Relaxed structures from a DFT study of these cases:
- trichloro(cyclopentadienyl)hafnium adsorbed on a full inhibitor layer of butanethiol (bound by BuSH → C4H9S* + ½ H2; 5.7 per nm²) on bare Ru(0001)
- the reaction [C4H9S]* + HfCpCl3 → Cl* + [C4H9S]Hf(C5H5)Cl2 (HfCpCl3 = trichloro(cyclopentadienyl)hafnium) at a full inhibitor layer of butanethiol (bound by BuSH → C4H9S* + ½ H2; 5.7 per nm²) on bare Ru(0001)
- the reaction HfCpCl3 → C5H4Cl3Hf* + H* (by C-H scission; HfCpCl3 = trichloro(cyclopentadienyl)hafnium) at a full inhibitor layer of butanethiol (bound by BuSH → C4H9S* + ½ H2; 5.7 per nm²) on bare Ru(0001)
- trichloro(cyclopentadienyl)hafnium adsorbed on a full inhibitor layer of butanethiol (bound by BuSH → C4H9S* + ½ H2; 5.7 per nm²), less one molecule per cell, on bare Ru(0001)
- the reaction HfCpCl3 → C5H4Cl3Hf* + H* (by C-H scission; HfCpCl3 = trichloro(cyclopentadienyl)hafnium) at a full inhibitor layer of butanethiol (bound by BuSH → C4H9S* + ½ H2; 5.7 per nm²), less one molecule per cell, on bare Ru(0001)
- the reaction HfCpCl3 → Hf(C5H5)Cl2* + Cl* (HfCpCl3 = trichloro(cyclopentadienyl)hafnium) at a full inhibitor layer of butanethiol (bound by BuSH → C4H9S* + ½ H2; 5.7 per nm²), less one molecule per cell, on bare Ru(0001)
- the reaction [C4H9S]* + HfCpCl3 → Cl* + [C4H9S]Hf(C5H5)Cl2 (HfCpCl3 = trichloro(cyclopentadienyl)hafnium) at a full inhibitor layer of butanethiol (bound by BuSH → C4H9S* + ½ H2; 5.7 per nm²), less one molecule per cell, on bare Ru(0001)

They can include metastable forms and reference structures, such as a clean host or a free molecule. Learned potentials proposed many of the starting structures, and made any amorphous part.

A slab (C41Cl3H86HfRu100S9), relaxed in r2SCAN+rVV10 with the first 50 atoms held:
240
Lattice="13.485 0 0 -6.7425 11.6784 0 0 0 32.5" pbc="T T F"
Ru 0 1.557 6
Ru 2.697 1.557 6
Ru 5.394 1.557 6
Ru 8.091 1.557 6
Ru 10.788 1.557 6
Ru -1.349 3.893 6
Ru 1.348 3.893 6
Ru 4.045 3.893 6
Ru 6.742 3.893 6
Ru 9.439 3.893 6
Ru -2.697 6.229 6
Ru 0 6.229 6
Ru 2.697 6.229 6
Ru 5.394 6.229 6
Ru 8.091 6.229 6
Ru -4.046 8.564 6
Ru -1.349 8.564 6
Ru 1.348 8.564 6
Ru 4.045 8.564 6
Ru 6.742 8.564 6
Ru -5.394 10.9 6
Ru -2.697 10.9 6
Ru 0 10.9 6
Ru 2.697 10.9 6
Ru 5.394 10.9 6
Ru 1.348 0.779 8.126
Ru 4.045 0.779 8.126
Ru 6.742 0.779 8.126
Ru 9.439 0.779 8.126
Ru 12.136 0.779 8.126
Ru 0 3.114 8.126
Ru 2.697 3.114 8.126
Ru 5.394 3.114 8.126
Ru 8.091 3.114 8.126
Ru 10.788 3.114 8.126
Ru -1.349 5.45 8.126
Ru 1.348 5.45 8.126
Ru 4.045 5.45 8.126
Ru 6.742 5.45 8.126
Ru 9.439 5.45 8.126
Ru -2.697 7.786 8.126
Ru 0 7.786 8.126
Ru 2.697 7.786 8.126
Ru 5.394 7.786 8.126
Ru 8.091 7.786 8.126
Ru -4.046 10.121 8.126
Ru -1.349 10.121 8.126
Ru 1.348 10.121 8.126
Ru 4.045 10.121 8.126
Ru 6.742 10.121 8.126
Ru 2.69 1.559 10.25
Ru 5.402 1.553 10.243
Ru 8.082 1.558 10.249
Ru 10.79 1.563 10.242
Ru -1.343 3.883 10.227
Ru 1.35 3.891 10.244
Ru 4.05 3.882 10.248
Ru 6.742 3.877 10.235
Ru 9.443 3.904 10.235
Ru -0.011 6.229 10.205
Ru 2.692 6.238 10.229
Ru 5.387 6.232 10.234
Ru 8.107 6.246 10.243
Ru -4.027 8.574 10.231
Ru 1.355 8.555 10.244
Ru 4.049 8.571 10.241
Ru -5.391 10.898 10.247
Ru -2.68 10.895 10.235
Ru -0.011 10.904 10.248
Ru 2.711 10.907 10.237
Ru 5.395 10.907 10.24
Ru 0.014 1.552 10.256
Ru -2.705 6.252 10.29
Ru 6.757 8.542 10.272
Ru -1.368 8.572 10.29
Ru 6.724 5.448 12.234
Ru 4.068 0.775 12.29
Ru 6.764 0.843 12.307
Ru 9.43 0.754 12.296
Ru 12.122 0.811 12.314
Ru 0.001 3.124 12.327
Ru 2.668 3.109 12.312
Ru 5.416 3.124 12.33
Ru 8.116 3.125 12.309
Ru 10.813 3.129 12.288
Ru -1.319 5.439 12.285
Ru 9.457 5.425 12.288
Ru 1.367 5.456 12.269
Ru 4.022 5.459 12.285
Ru 0.038 7.789 12.291
Ru 2.722 7.8 12.315
Ru 5.389 7.782 12.308
Ru -4.012 10.125 12.291
Ru 1.375 10.146 12.272
Ru 4.048 10.119 12.298
Ru 6.75 10.151 12.289
Ru 1.346 0.739 12.351
Ru 8.033 7.755 12.533
Ru -2.623 7.674 12.612
Ru -1.275 10.191 12.607
S 2.614 4.709 14.037
S 12.071 2.42 14.129
S -4.016 8.722 14.071
S 3.912 8.683 14.141
S 0.203 9.157 14.126
S 7.249 6.313 14.24
S 4.999 0.18 14.33
S -1.545 6.449 14.342
S -5.997 11.073 14.262
Cl 9.216 0.37 14.662
Cl 8.521 3.484 14.681
Cl 5.363 3.341 14.766
H 5.253 11.436 15.083
Hf 7.069 1.568 15.158
H 9.728 5.842 15.151
H 5.025 6.325 15.21
H -3.789 10.985 15.169
H -2.586 4.559 15.272
H 2.539 1.639 15.366
C -2.735 5.615 15.454
C 6.245 11.448 15.533
H 0.834 4.645 15.588
C 1.81 5.134 15.629
H 1.65 6.215 15.589
C 6.007 6.62 15.582
H -1.652 8.9 15.585
H 2.255 9.507 15.631
C -3.011 11.581 15.636
H 6.003 7.696 15.749
H 7.779 8.652 15.688
H -0.258 0.781 15.844
C -4.659 8.386 15.808
C -0.615 9.17 15.789
C 3.307 9.281 15.814
C 11.486 2.37 15.919
H 10.549 2.921 15.925
H 8.886 7.304 15.884
H 3.821 10.228 15.972
H 11.238 1.326 16.08
H -0.58 10.22 16.075
C 3.161 1.205 16.159
H 3.964 1.92 16.328
H -2.531 10.986 16.407
H 5.878 9.565 16.531
H 6.219 4.786 16.648
H -0.237 7.252 16.658
C 6.368 10.52 16.73
H -0.055 2.372 16.847
H 2.81 3.625 16.767
H -0.827 3.929 16.828
C 2.627 4.699 16.825
H 3.612 5.176 16.793
C 6.449 5.839 16.81
H 2.992 7.412 16.848
H 1.086 8.364 16.831
H 7.537 5.899 16.868
C -2.48 5.962 16.911
C 0.002 8.295 16.862
H 7.418 10.3 16.9
C -1.024 2.866 16.972
C 3.515 8.361 16.999
C -4.082 9.035 17.047
H -4.256 10.107 17.047
H -2.544 7.04 17.068
H 4.569 8.111 17.08
H -3.003 8.907 17.088
H -1.456 5.689 17.183
H 1.246 10.994 17.169
H 1.563 0.318 17.308
C 7.628 0.324 17.293
H 9.507 1.503 17.283
C 6.281 0.731 17.409
C 2.345 1.066 17.445
C 8.435 1.48 17.367
H 5.429 0.083 17.463
C 6.259 2.139 17.533
C 7.592 2.595 17.513
H 1.82 2.011 17.61
H 5.382 2.76 17.631
H 7.905 3.623 17.558
H 10.004 4.192 17.564
H 9.026 5.605 17.635
C 10.034 5.247 17.837
H 4.746 11.382 17.827
H 13.032 0.482 18.048
C 5.812 11.186 17.975
H 0.889 4.637 18.066
C 1.903 5.044 18.118
H 4.78 6.217 18.124
C 5.868 6.301 18.14
H 1.777 6.128 18.174
H 7.679 8.64 18.249
C -0.514 8.708 18.246
H -1.595 8.841 18.193
H 8.835 7.346 18.252
H 6.084 7.364 18.276
C -4.736 8.43 18.289
C 3.074 9.013 18.317
H 2.006 9.233 18.288
H 11.492 1.608 18.433
C 11.927 2.603 18.393
H 3.561 9.985 18.411
H -0.118 9.697 18.504
H 11.102 3.27 18.608
H -3.083 11.465 18.632
C 3.145 0.747 18.701
H 3.903 1.508 18.896
H -0.563 6.723 19.113
H 5.756 9.406 19.228
H 0.346 2.101 19.333
H 6.19 4.463 19.26
C 10.346 5.415 19.317
C 6.413 5.529 19.334
C 6.043 10.455 19.287
H 2.635 3.433 19.367
C 2.596 4.524 19.368
H 3.624 4.889 19.436
H 7.498 5.633 19.412
C -0.208 7.723 19.365
C -0.526 2.736 19.506
H 2.903 7.203 19.522
H 2.492 0.699 19.577
H -0.166 3.761 19.607
H -2.125 5.088 19.551
H -3.214 6.459 19.622
H 0.86 7.655 19.563
C 3.368 8.188 19.567
C -4.175 8.934 19.611
H 7.096 10.494 19.568
H 4.435 8.024 19.709
H -3.108 8.719 19.704
H -4.297 10.012 19.718
H 9.661 4.833 19.939
H 5.467 10.91 20.097
H 2.074 4.835 20.276
H 5.98 5.895 20.269
H -0.695 8.026 20.295
H -0.962 2.448 20.465
H -4.683 8.457 20.452
H 2.991 8.695 20.457

A slab (C37Cl3H77HfRu100S8), relaxed in r2SCAN+rVV10 with the first 50 atoms held:
226
Lattice="13.485 0 0 -6.7425 11.6784 0 0 0 30" pbc="T T F"
Ru 0 1.557 6
Ru 2.697 1.557 6
Ru 5.394 1.557 6
Ru 8.091 1.557 6
Ru 10.788 1.557 6
Ru -1.349 3.893 6
Ru 1.348 3.893 6
Ru 4.045 3.893 6
Ru 6.742 3.893 6
Ru 9.439 3.893 6
Ru -2.697 6.229 6
Ru 0 6.229 6
Ru 2.697 6.229 6
Ru 5.394 6.229 6
Ru 8.091 6.229 6
Ru -4.046 8.564 6
Ru -1.349 8.564 6
Ru 1.348 8.564 6
Ru 4.045 8.564 6
Ru 6.742 8.564 6
Ru -5.394 10.9 6
Ru -2.697 10.9 6
Ru 0 10.9 6
Ru 2.697 10.9 6
Ru 5.394 10.9 6
Ru 1.348 0.779 8.126
Ru 4.045 0.779 8.126
Ru 6.742 0.779 8.126
Ru 9.439 0.779 8.126
Ru 12.136 0.779 8.126
Ru 0 3.114 8.126
Ru 2.697 3.114 8.126
Ru 5.394 3.114 8.126
Ru 8.091 3.114 8.126
Ru 10.788 3.114 8.126
Ru -1.349 5.45 8.126
Ru 1.348 5.45 8.126
Ru 4.045 5.45 8.126
Ru 6.742 5.45 8.126
Ru 9.439 5.45 8.126
Ru -2.697 7.786 8.126
Ru 0 7.786 8.126
Ru 2.697 7.786 8.126
Ru 5.394 7.786 8.126
Ru 8.091 7.786 8.126
Ru -4.046 10.121 8.126
Ru -1.349 10.121 8.126
Ru 1.348 10.121 8.126
Ru 4.045 10.121 8.126
Ru 6.742 10.121 8.126
Ru 5.386 1.558 10.24
Ru 8.092 1.554 10.246
Ru 10.79 1.558 10.232
Ru -1.359 3.89 10.243
Ru 6.739 3.898 10.246
Ru -2.704 6.242 10.223
Ru -0.006 6.225 10.231
Ru 5.401 6.234 10.245
Ru 8.093 6.23 10.249
Ru -4.046 8.571 10.232
Ru 4.052 8.563 10.233
Ru 2.703 10.905 10.235
Ru 0.008 1.544 10.254
Ru 2.687 1.56 10.259
Ru 1.359 3.885 10.251
Ru 4.043 3.891 10.255
Ru 9.445 3.892 10.255
Ru 2.698 6.231 10.262
Ru -1.354 8.556 10.25
Ru 1.355 8.558 10.254
Ru 6.741 8.566 10.255
Ru -5.387 10.905 10.257
Ru -2.703 10.903 10.251
Ru 0.004 10.908 10.251
Ru 5.395 10.901 10.263
Ru 1.349 0.78 12.305
Ru 4.028 0.771 12.328
Ru 6.786 0.781 12.319
Ru 9.453 0.765 12.309
Ru 0.012 3.118 12.314
Ru 5.412 3.106 12.317
Ru 10.791 3.101 12.322
Ru 8.088 3.159 12.314
Ru 4.044 5.422 12.321
Ru 9.428 5.422 12.319
Ru -1.354 5.452 12.289
Ru 1.327 5.47 12.305
Ru 6.741 5.466 12.277
Ru -2.699 7.762 12.32
Ru 0 7.799 12.324
Ru 2.696 7.767 12.325
Ru 5.432 7.764 12.339
Ru 8.064 7.776 12.323
Ru -1.338 10.115 12.31
Ru 1.341 10.133 12.318
Ru 4.047 10.118 12.315
Ru -4.049 10.158 12.333
Ru 6.754 10.156 12.288
Ru 12.188 0.744 12.35
Ru 2.699 3.14 12.363
S 5.385 1.52 14.033
S -0.154 4.637 14.048
S -4.067 8.568 14.004
S 4.066 8.56 14.006
S 10.767 1.521 14.057
S 0.025 9.32 14.059
S 3.573 4.287 14.306
S 8.673 4.364 14.284
H 7.315 6.297 14.901
H 2.262 0.404 15.082
H -5.708 10.843 15.15
H 6.459 4.778 15.225
H 2.279 6.137 15.225
C 7.425 5.284 15.306
H 5.376 10.608 15.374
H 8.878 1.344 15.481
H -1.959 4.112 15.456
C 2.59 5.159 15.603
C 9.937 1.161 15.68
C -0.959 4.482 15.687
H -2.715 10.258 15.698
H 10.087 0.089 15.826
C 4.819 1.528 15.789
H 3.837 2.006 15.752
H 1.7 4.555 15.782
H -1.585 6.515 15.848
C 4.207 8.874 15.814
C -5.166 11.566 15.762
C -4.04 8.58 15.859
C 0.21 9.129 15.885
H 6.313 9.238 15.927
H 4.684 0.476 16.044
H 1.016 8.403 16.023
H 0.855 0.621 16.131
H -3.492 7.673 16.12
H 3.255 9.331 16.103
C 5.382 9.789 16.103
H -0.231 11.196 16.143
H -0.406 3.715 16.237
H 8.406 8.457 16.179
H -0.724 8.682 16.233
H 1.467 10.823 16.239
H 4.293 7.897 16.294
C -1.004 5.795 16.437
C -3.402 9.837 16.444
H 5.779 3.293 16.521
H 0.007 6.208 16.527
C 0.478 10.468 16.544
H 10.268 3.047 16.61
H 6.765 1.845 16.657
C 7.951 5.319 16.731
H 8.965 5.736 16.716
H 4.358 5.777 16.653
C 10.433 1.992 16.845
C 5.742 2.227 16.762
C 3.416 5.262 16.87
C -4.408 10.895 16.898
H 11.513 1.859 16.983
H 8.048 4.294 17.112
H 3.687 4.256 17.21
H 6.865 7.108 17.215
H -2.788 9.544 17.304
C 5.35 10.362 17.518
H -3.882 11.655 17.486
H -5.118 10.412 17.586
H 4.405 10.9 17.647
H 6.143 11.113 17.606
H -2.627 5.221 17.726
C 7.085 6.138 17.677
H 2.494 7.024 17.673
C -1.606 5.602 17.826
H 6.118 5.643 17.803
H 8.613 1.642 17.923
C 2.668 5.988 17.984
C 9.686 1.666 18.137
H 1.678 5.535 18.108
C 0.379 10.44 18.069
C 5.252 2.033 18.198
H -2.181 7.665 18.173
H 4.206 2.351 18.267
Cl 1.266 2.556 18.31
H 5.254 0.962 18.434
H -1.041 4.823 18.351
H -0.625 10.105 18.36
H 0.476 11.467 18.437
H 9.939 0.656 18.48
H 1.303 8.515 18.48
H 4.753 8.523 18.51
H 2.435 9.864 18.45
H 6.482 8.853 18.584
C 5.494 9.318 18.617
C -1.608 6.872 18.662
C 1.425 9.566 18.746
H -0.591 7.242 18.814
H 8.68 6.901 18.932
H 9.557 3.662 18.965
C 7.745 6.342 19.034
H 7.14 2.53 19.149
H 6.003 3.873 19.058
C 9.96 2.684 19.237
C 6.083 2.795 19.219
H 4.399 6.411 19.23
C 3.409 5.955 19.313
H 12.166 0.772 19.449
H 11.033 2.821 19.398
H 7.985 5.382 19.498
H 3.555 4.925 19.648
H -2.048 6.701 19.647
H 5.363 9.753 19.61
H 7.099 6.888 19.725
H -5.729 11.165 19.716
H 1.361 9.637 19.834
H 2.86 6.484 20.095
H 9.505 2.388 20.185
H 5.752 2.589 20.237
C 12.765 0.736 20.346
C 0.516 0.054 20.488
Hf 1.012 2.473 20.635
Cl -0.031 4.5 21.158
Cl 3.172 2.669 21.508
C 12.479 1.384 21.57
C 0.99 0.281 21.8
H 11.622 2.008 21.771
H -4.823 11.598 22.209
C 0.057 1.114 22.466
H 0.15 1.492 23.473

A slab (C37Cl3H77HfRu100S8), relaxed in r2SCAN+rVV10 with the first 50 atoms held:
226
Lattice="13.485 0 0 -6.7425 11.6784 0 0 0 30" pbc="T T F"
Ru 0 1.557 6
Ru 2.697 1.557 6
Ru 5.394 1.557 6
Ru 8.091 1.557 6
Ru 10.788 1.557 6
Ru -1.349 3.893 6
Ru 1.348 3.893 6
Ru 4.045 3.893 6
Ru 6.742 3.893 6
Ru 9.439 3.893 6
Ru -2.697 6.229 6
Ru 0 6.229 6
Ru 2.697 6.229 6
Ru 5.394 6.229 6
Ru 8.091 6.229 6
Ru -4.046 8.564 6
Ru -1.349 8.564 6
Ru 1.348 8.564 6
Ru 4.045 8.564 6
Ru 6.742 8.564 6
Ru -5.394 10.9 6
Ru -2.697 10.9 6
Ru 0 10.9 6
Ru 2.697 10.9 6
Ru 5.394 10.9 6
Ru 1.348 0.779 8.126
Ru 4.045 0.779 8.126
Ru 6.742 0.779 8.126
Ru 9.439 0.779 8.126
Ru 12.136 0.779 8.126
Ru 0 3.114 8.126
Ru 2.697 3.114 8.126
Ru 5.394 3.114 8.126
Ru 8.091 3.114 8.126
Ru 10.788 3.114 8.126
Ru -1.349 5.45 8.126
Ru 1.348 5.45 8.126
Ru 4.045 5.45 8.126
Ru 6.742 5.45 8.126
Ru 9.439 5.45 8.126
Ru -2.697 7.786 8.126
Ru 0 7.786 8.126
Ru 2.697 7.786 8.126
Ru 5.394 7.786 8.126
Ru 8.091 7.786 8.126
Ru -4.046 10.121 8.126
Ru -1.349 10.121 8.126
Ru 1.348 10.121 8.126
Ru 4.045 10.121 8.126
Ru 6.742 10.121 8.126
Ru 5.386 1.558 10.239
Ru 8.093 1.553 10.248
Ru 10.79 1.559 10.232
Ru -1.36 3.889 10.243
Ru 6.739 3.898 10.246
Ru -2.704 6.242 10.224
Ru -0.006 6.226 10.23
Ru 5.401 6.234 10.245
Ru 8.093 6.229 10.249
Ru -4.044 8.573 10.231
Ru 4.055 8.563 10.232
Ru 2.703 10.905 10.234
Ru 0.01 1.545 10.257
Ru 2.686 1.56 10.264
Ru 1.361 3.883 10.251
Ru 4.042 3.889 10.255
Ru 9.445 3.893 10.254
Ru 2.697 6.231 10.26
Ru -1.352 8.555 10.251
Ru 1.354 8.557 10.255
Ru 6.74 8.565 10.257
Ru -5.386 10.906 10.259
Ru -2.703 10.903 10.251
Ru 0.005 10.908 10.251
Ru 5.395 10.9 10.262
Ru 1.35 0.778 12.309
Ru 4.031 0.771 12.329
Ru 6.785 0.781 12.32
Ru 9.455 0.762 12.309
Ru 0.013 3.121 12.314
Ru 5.413 3.106 12.317
Ru 10.79 3.1 12.322
Ru 8.088 3.159 12.315
Ru 4.044 5.421 12.321
Ru 9.428 5.422 12.32
Ru -1.353 5.451 12.29
Ru 1.327 5.471 12.303
Ru 6.74 5.466 12.278
Ru -2.698 7.761 12.32
Ru 0.003 7.797 12.326
Ru 2.698 7.766 12.324
Ru 5.433 7.761 12.342
Ru 8.066 7.776 12.323
Ru -1.338 10.116 12.308
Ru 1.342 10.134 12.319
Ru 4.047 10.119 12.313
Ru -4.049 10.157 12.335
Ru 6.755 10.156 12.289
Ru 12.19 0.744 12.35
Ru 2.7 3.14 12.366
S 5.385 1.522 14.037
S -4.066 8.562 14.006
S 4.066 8.562 14.005
S 10.769 1.523 14.06
S -0.155 4.638 14.05
S 0.023 9.321 14.058
S 3.574 4.291 14.308
S 8.672 4.36 14.285
H 7.327 6.297 14.915
H 2.263 0.383 15.076
H 6.458 4.782 15.225
H 2.284 6.148 15.221
H -5.711 10.826 15.153
C 7.428 5.281 15.312
H 5.391 10.595 15.379
H 8.871 1.339 15.474
H -1.953 4.094 15.463
C 2.593 5.171 15.603
C 9.93 1.157 15.677
H 3.826 2.017 15.747
C -0.957 4.475 15.689
H -2.714 10.247 15.703
H 10.081 0.084 15.822
C 4.804 1.529 15.789
H 1.702 4.569 15.785
C 4.196 8.877 15.813
C -5.166 11.551 15.761
H -1.614 6.498 15.855
C -4.041 8.57 15.862
C 0.207 9.131 15.885
H 6.305 9.213 15.942
H 4.658 0.477 16.04
H 1.02 8.413 16.024
H 0.857 0.611 16.124
H -3.495 7.661 16.122
H 3.247 9.348 16.093
C 5.381 9.777 16.11
H -0.256 11.193 16.14
H -0.394 3.715 16.238
H 8.404 8.45 16.179
H -0.723 8.674 16.231
H 1.446 10.838 16.238
H 4.265 7.9 16.296
C -1.012 5.79 16.437
C -3.402 9.826 16.448
H 5.781 3.283 16.526
H -0.007 6.22 16.51
C 0.461 10.473 16.543
H 10.256 3.041 16.611
H 6.747 1.821 16.669
C 7.952 5.299 16.739
H 8.973 5.7 16.727
H 4.362 5.79 16.652
C 10.421 1.986 16.845
C 5.729 2.217 16.768
C 3.419 5.275 16.87
C -4.41 10.883 16.9
H 11.501 1.854 16.988
H 8.033 4.27 17.114
H 3.692 4.269 17.208
H 6.896 7.103 17.229
H -2.789 9.534 17.309
C 5.346 10.352 17.524
H -3.887 11.646 17.489
H -5.119 10.399 17.586
H 4.418 10.922 17.639
H 6.161 11.079 17.62
C 7.098 6.128 17.688
H 2.502 7.036 17.68
H -2.603 5.191 17.756
C -1.588 5.593 17.837
H 6.122 5.649 17.808
H 8.595 1.643 17.914
C 2.672 5.998 17.985
C 9.668 1.657 18.132
H 1.679 5.548 18.105
C 0.36 10.446 18.068
C 5.228 2.031 18.201
H -2.21 7.642 18.188
H 4.19 2.374 18.266
Cl 1.267 2.571 18.323
H 5.205 0.961 18.437
H -0.999 4.829 18.358
H -0.64 10.1 18.358
H 0.444 11.475 18.435
H 9.912 0.643 18.469
H 1.315 8.535 18.472
H 4.666 8.544 18.518
H 2.423 9.904 18.462
H 6.408 8.8 18.598
C 5.441 9.307 18.626
C -1.603 6.868 18.666
C 1.416 9.586 18.747
H -0.593 7.267 18.788
H 8.709 6.846 18.948
H 9.553 3.648 18.975
H 6.039 3.851 19.048
C 7.757 6.315 19.047
H 7.119 2.465 19.178
C 9.944 2.664 19.242
C 6.073 2.774 19.227
H 4.402 6.407 19.238
C 3.41 5.954 19.317
H 11.017 2.789 19.41
H 12.16 0.765 19.45
H 7.966 5.35 19.515
H 3.551 4.921 19.646
H 5.325 9.75 19.617
H -2.013 6.691 19.663
H 7.124 6.882 19.734
H -5.72 11.175 19.656
H 1.342 9.648 19.835
H 2.861 6.482 20.1
H 9.48 2.365 20.185
H 5.716 2.596 20.242
C 12.771 0.715 20.339
C 0.529 0.04 20.449
Hf 1.006 2.458 20.646
Cl -0.047 4.472 21.198
Cl 3.157 2.671 21.537
C 12.497 1.331 21.581
C 1.019 0.237 21.758
H 11.638 1.942 21.809
H -4.784 11.554 22.145
C 0.089 1.048 22.457
H 0.193 1.403 23.471

A slab (C37Cl3H77HfRu100S8), relaxed in r2SCAN+rVV10 with the first 50 atoms held:
226
Lattice="13.485 0 0 -6.7425 11.6784 0 0 0 30" pbc="T T F"
Ru 0 1.557 6
Ru 2.697 1.557 6
Ru 5.394 1.557 6
Ru 8.091 1.557 6
Ru 10.788 1.557 6
Ru -1.349 3.893 6
Ru 1.348 3.893 6
Ru 4.045 3.893 6
Ru 6.742 3.893 6
Ru 9.439 3.893 6
Ru -2.697 6.229 6
Ru 0 6.229 6
Ru 2.697 6.229 6
Ru 5.394 6.229 6
Ru 8.091 6.229 6
Ru -4.046 8.564 6
Ru -1.349 8.564 6
Ru 1.348 8.564 6
Ru 4.045 8.564 6
Ru 6.742 8.564 6
Ru -5.394 10.9 6
Ru -2.697 10.9 6
Ru 0 10.9 6
Ru 2.697 10.9 6
Ru 5.394 10.9 6
Ru 1.348 0.779 8.126
Ru 4.045 0.779 8.126
Ru 6.742 0.779 8.126
Ru 9.439 0.779 8.126
Ru 12.136 0.779 8.126
Ru 0 3.114 8.126
Ru 2.697 3.114 8.126
Ru 5.394 3.114 8.126
Ru 8.091 3.114 8.126
Ru 10.788 3.114 8.126
Ru -1.349 5.45 8.126
Ru 1.348 5.45 8.126
Ru 4.045 5.45 8.126
Ru 6.742 5.45 8.126
Ru 9.439 5.45 8.126
Ru -2.697 7.786 8.126
Ru 0 7.786 8.126
Ru 2.697 7.786 8.126
Ru 5.394 7.786 8.126
Ru 8.091 7.786 8.126
Ru -4.046 10.121 8.126
Ru -1.349 10.121 8.126
Ru 1.348 10.121 8.126
Ru 4.045 10.121 8.126
Ru 6.742 10.121 8.126
Ru 8.09 1.539 10.235
Ru -1.357 3.887 10.242
Ru 1.354 3.901 10.224
Ru 4.045 3.892 10.233
Ru -0.004 6.213 10.237
Ru 5.4 6.241 10.219
Ru 8.09 6.232 10.24
Ru -4.038 8.56 10.237
Ru -1.34 8.556 10.247
Ru 4.048 8.566 10.231
Ru 6.741 8.559 10.246
Ru -5.384 10.902 10.229
Ru 2.699 10.899 10.228
Ru 5.395 10.9 10.24
Ru 5.404 1.549 10.262
Ru -0.003 1.563 10.264
Ru 2.681 1.57 10.257
Ru 10.803 1.564 10.258
Ru 6.743 3.87 10.264
Ru 9.44 3.875 10.271
Ru -2.696 6.22 10.256
Ru 2.684 6.237 10.251
Ru 1.352 8.555 10.252
Ru -2.686 10.89 10.253
Ru 0 10.931 10.279
Ru 4.047 5.428 12.247
Ru 12.105 0.743 12.343
Ru 1.358 0.777 12.32
Ru 4.054 0.775 12.289
Ru 9.442 0.758 12.264
Ru 0.041 3.091 12.291
Ru 2.674 3.144 12.341
Ru 5.374 3.146 12.316
Ru 8.075 3.157 12.341
Ru -1.306 5.428 12.311
Ru 9.449 5.431 12.297
Ru 1.305 5.478 12.337
Ru 6.748 5.456 12.303
Ru -2.689 7.749 12.31
Ru 0.013 7.793 12.304
Ru 2.709 7.766 12.327
Ru 5.429 7.764 12.313
Ru 8.114 7.785 12.3
Ru -4.038 10.126 12.289
Ru -1.354 10.105 12.305
Ru 1.336 10.082 12.315
Ru 4.056 10.104 12.287
Ru 6.773 10.13 12.266
Ru 10.818 3.113 12.374
Ru 6.727 0.754 12.6
S 4.124 8.576 14.027
S 3.971 4.131 14.138
S 8.378 1.194 14.19
S 7.848 4.677 14.191
S -4.044 8.094 14.18
S 0.157 9.186 14.154
Cl -5.378 10.934 14.195
S 5.096 1.013 14.308
S -0.253 5.112 14.409
Cl 11.892 0.31 14.736
Hf -0.394 2.493 14.827
Cl 10.736 3.244 14.949
H -1.27 7.162 15.124
H 2.517 1.488 15.234
H -2.362 5.795 15.185
H 4.625 6.171 15.178
H 2.887 5.911 15.324
H 2.182 10.856 15.382
H 6.018 3.9 15.533
C 3.867 5.45 15.483
C -1.383 6.145 15.498
H -3.051 11.139 15.469
H 7.377 2.783 15.552
H 0.855 7.407 15.632
H 6.384 9.399 15.567
H -1.373 10.621 15.566
C 8.474 0.121 15.685
C 7.097 3.832 15.666
H 7.91 7.12 15.685
C 0.903 8.495 15.722
H 1.945 8.788 15.681
C -2.03 11.485 15.652
C 8.98 7.3 15.783
C 4.323 8.883 15.849
C 1.758 1.825 15.923
H 2.023 4.023 15.854
H 9.469 6.333 15.877
H 0.687 11.624 15.946
H 3.852 9.856 16.018
C 1.513 3.172 16.26
C 5.761 8.906 16.319
H 6.127 7.877 16.411
H 3.739 8.111 16.352
H -6.045 11.646 16.536
H 10.29 0.809 16.605
C 0.801 1.036 16.602
H -4.639 9.217 16.741
C 9.22 0.804 16.822
H 4.331 1.5 16.918
H 8.928 1.856 16.876
C 4.069 4.964 16.915
C -4.191 8.235 16.938
C 4.828 0.525 16.988
H 3.927 3.88 16.981
C 7.573 4.382 16.991
H 8.668 4.378 17.01
C -1.219 6.056 17.01
H -3.11 8.409 16.99
H -0.839 8.77 16.953
C 0.228 9.008 16.979
H 0.284 10.097 17.017
H 7.266 5.427 17.109
H 5.88 0.743 17.209
C 0.422 3.212 17.151
H 5.1 5.159 17.219
C -0.033 1.894 17.35
H -0.167 5.895 17.265
H -1.979 4.049 17.395
H -1.453 7.041 17.425
H 10.333 5.315 17.526
H 5.49 10.651 17.538
H 0.026 4.093 17.612
H 2.1 5.531 17.553
C 5.884 9.635 17.659
C -2.113 5.069 17.753
C 3.131 5.65 17.901
H 3.329 6.726 17.907
H 6.943 9.746 17.907
H -3.596 11.25 17.904
H -0.874 1.595 17.959
H 7.468 2.554 18.129
H 5.974 3.448 18.117
H 2.492 10.757 18.111
C -2.537 11.415 18.131
C 8.974 0.14 18.172
C 7.059 3.567 18.18
H 0.86 7.365 18.234
H 7.701 7.561 18.214
H -2.077 10.424 18.191
C 8.786 7.696 18.275
C 0.859 8.456 18.255
H 1.913 8.753 18.288
H 7.904 0.178 18.409
H 9.197 6.699 18.451
H 4.084 8.922 18.658
C 5.166 8.941 18.811
H 5.499 7.904 18.916
H 10.846 0.682 19.119
C 9.772 0.795 19.291
H 9.558 1.866 19.349
H 3.012 4.031 19.329
C -1.889 5.141 19.258
C 3.267 5.094 19.31
H -4.778 9.597 19.329
H 3.847 1.431 19.429
C 4.34 0.456 19.466
C 7.43 4.207 19.511
H -0.849 4.916 19.517
C -4.358 8.596 19.455
H -0.895 8.601 19.516
C 0.145 8.94 19.509
H 8.514 4.323 19.602
H 6.99 5.205 19.601
H -2.107 6.143 19.641
H -3.276 8.711 19.559
H 0.135 10.032 19.565
H 5.391 0.627 19.716
H 4.291 5.197 19.678
H -2.521 4.432 19.796
H 5.353 9.45 19.759
H 2.607 5.61 20.011
H 9.544 0.353 20.262
H -2.851 11.561 20.28
H 7.084 3.61 20.356
H 8.742 8.185 20.391
H 0.623 8.561 20.415
